Relaxed structures: P-6m2 WC(11-20) on P-62m Pd2Ge(11-21)

4 cells of WC(11-20) on 1 of Pd2Ge(11-21), with [1-10-2] along [1-213]; the film is strained by +1.9% and −4.2% in the plane and +0.7% along its normal. The learned potential PET-MAD placed the film on the substrate, for up to three pairs of terminations. DFT then relaxed up to 6 Å on each side of the interface, with the rest of the substrate held and the rest of the film rigid, and the same atoms of each slab alone.

The interface (32 C, 15 Ge, 30 Pd and 32 W atoms), relaxed in r2SCAN+rVV10:
109
Lattice="7.5238 0 0 1.3411 7.4033 0 0 0 35.84" pbc="T T F"
Ge 1.754 6.913 6.614
Pd 3.287 5.077 6.825
Pd 5.591 0.021 7.188
Pd 7.864 1.909 7.188
Pd 5.079 2.944 7.255
Ge 2.545 2.882 7.614
Ge 5.58 5.43 7.619
Pd 2.719 0.235 7.714
Pd 8.149 4.775 7.716
Ge 6.204 1.598 8.996
Pd 1.607 7.089 9.121
Pd 3.791 2.05 9.607
Pd 6.17 4.051 9.612
Pd 3.403 4.923 9.567
Pd 1.003 2.395 9.948
Pd 6.337 6.848 9.947
Ge 2.419 0.101 10.24
Ge 8.336 5.048 10.242
Ge 4.568 3.539 11.427
Pd 6.172 1.619 11.483
Pd 1.794 6.861 11.94
Pd 2.18 3.987 11.985
Pd 4.553 5.968 11.985
Pd 3.408 1.388 12.372
Pd 6.891 4.298 12.372
Ge 0.822 1.994 12.609
Ge 6.756 6.95 12.609
Ge 2.921 5.509 13.814
Pd 4.556 3.549 13.91
Pd 6.365 1.383 14.395
Pd 1.568 0.517 14.515
Pd 8.074 5.951 14.514
Pd 1.843 3.34 14.667
Pd 5.247 6.18 14.668
Ge 3.84 1.389 14.936
Ge 6.81 3.869 14.934
Pd 2.905 5.526 16.325
Ge 7.475 0.053 16.428
Pd 5.062 0.2 16.707
Pd 7.758 2.453 16.706
Ge 2.791 3.111 16.994
Ge 5.302 5.202 16.994
Pd 2.192 0.592 17.603
Pd 7.886 5.346 17.601
Pd 5.2 2.773 17.689
W 6.719 0.953 19.101
W 3.558 4.737 19.074
C 4.678 1.259 19.215
W 1.337 2.888 19.155
C 6.781 3.016 19.215
W 5.774 6.593 19.155
C 1.486 4.96 19.276
C 3.708 6.817 19.276
W 5.134 2.851 20.542
C 2.986 3.182 20.524
C 5.191 5.023 20.524
W 2.912 1.008 20.553
C 0.775 1.317 20.582
W 7.343 4.708 20.553
W 2.043 6.551 20.605
C 7.42 6.867 20.583
W 6.676 1.004 22.05
C 4.528 1.326 22.029
W 1.362 2.859 22.042
C 6.742 3.175 22.029
W 3.585 4.705 22.034
C 1.434 5.022 22.045
W 5.798 6.564 22.042
C 3.656 6.878 22.045
W 2.912 1.011 23.497
C 0.766 1.328 23.506
W 5.126 2.86 23.491
C 2.98 3.18 23.502
W 7.339 4.709 23.497
C 5.194 5.029 23.502
W 2.035 6.56 23.502
C 7.411 6.877 23.506
W 6.672 1.011 24.972
C 4.522 1.327 24.968
W 1.364 2.862 24.972
C 6.738 3.178 24.968
W 3.58 4.713 24.972
C 1.431 5.029 24.968
W 5.796 6.564 24.972
C 3.647 6.88 24.968
W 2.912 1.008 26.422
C 0.762 1.325 26.427
W 5.128 2.858 26.422
C 2.979 3.176 26.427
W 7.344 4.709 26.422
C 5.195 5.027 26.427
W 2.037 6.56 26.422
C 7.411 6.878 26.427
W 6.676 1.004 27.928
C 4.529 1.319 27.903
W 1.368 2.855 27.928
C 6.745 3.17 27.903
W 3.584 4.706 27.928
C 1.437 5.021 27.903
W 5.801 6.557 27.928
C 3.653 6.872 27.903
C 0.832 1.245 29.222
C 3.048 3.095 29.222
C 5.264 4.946 29.222
C 7.48 6.797 29.222
W 2.861 1.066 29.261
W 5.077 2.917 29.261
W 7.293 4.768 29.261
W 1.985 6.619 29.261

The strained slab of P-6m2 WC(11-20) alone (32 C and 32 W atoms), relaxed in r2SCAN+rVV10:
64
Lattice="7.5238 0 0 1.3411 7.4033 0 0 0 24" pbc="T T F"
W 6.63 1.054 6.948
W 1.322 2.905 6.948
W 3.538 4.756 6.948
W 5.754 6.607 6.948
C 4.598 1.234 6.982
C 6.815 3.085 6.982
C 1.507 4.936 6.982
C 3.723 6.787 6.982
W 2.916 0.997 8.318
C 0.774 1.308 8.326
W 5.132 2.848 8.318
C 2.991 3.159 8.326
W 7.348 4.699 8.318
C 5.207 5.01 8.326
W 2.04 6.549 8.318
C 7.423 6.861 8.326
W 6.673 1.003 9.806
C 4.526 1.321 9.803
W 1.365 2.853 9.806
C 6.742 3.171 9.803
W 3.581 4.704 9.806
C 1.435 5.022 9.803
W 5.797 6.555 9.806
C 3.651 6.873 9.803
W 2.909 1.005 11.262
C 0.762 1.323 11.27
W 5.125 2.856 11.262
C 2.978 3.174 11.27
W 7.341 4.706 11.262
C 5.194 5.025 11.27
W 2.033 6.557 11.262
C 7.41 6.876 11.27
W 6.672 1.006 12.738
C 4.522 1.322 12.734
W 1.364 2.857 12.738
C 6.738 3.172 12.734
W 3.58 4.707 12.738
C 1.431 5.023 12.734
W 5.796 6.558 12.738
C 3.647 6.874 12.734
W 2.912 1.002 14.188
C 0.762 1.32 14.193
W 5.128 2.853 14.188
C 2.978 3.171 14.193
W 7.344 4.704 14.188
C 5.195 5.022 14.193
W 2.037 6.555 14.188
C 7.411 6.872 14.193
W 6.676 0.999 15.694
C 4.528 1.314 15.669
W 1.368 2.85 15.694
C 6.745 3.165 15.669
W 3.584 4.701 15.694
C 1.437 5.016 15.669
W 5.801 6.551 15.694
C 3.653 6.866 15.669
W 2.861 1.061 17.027
C 0.831 1.239 16.988
W 5.077 2.912 17.027
C 3.048 3.09 16.988
W 7.293 4.762 17.027
C 5.264 4.941 16.988
W 1.985 6.613 17.027
C 7.48 6.792 16.988
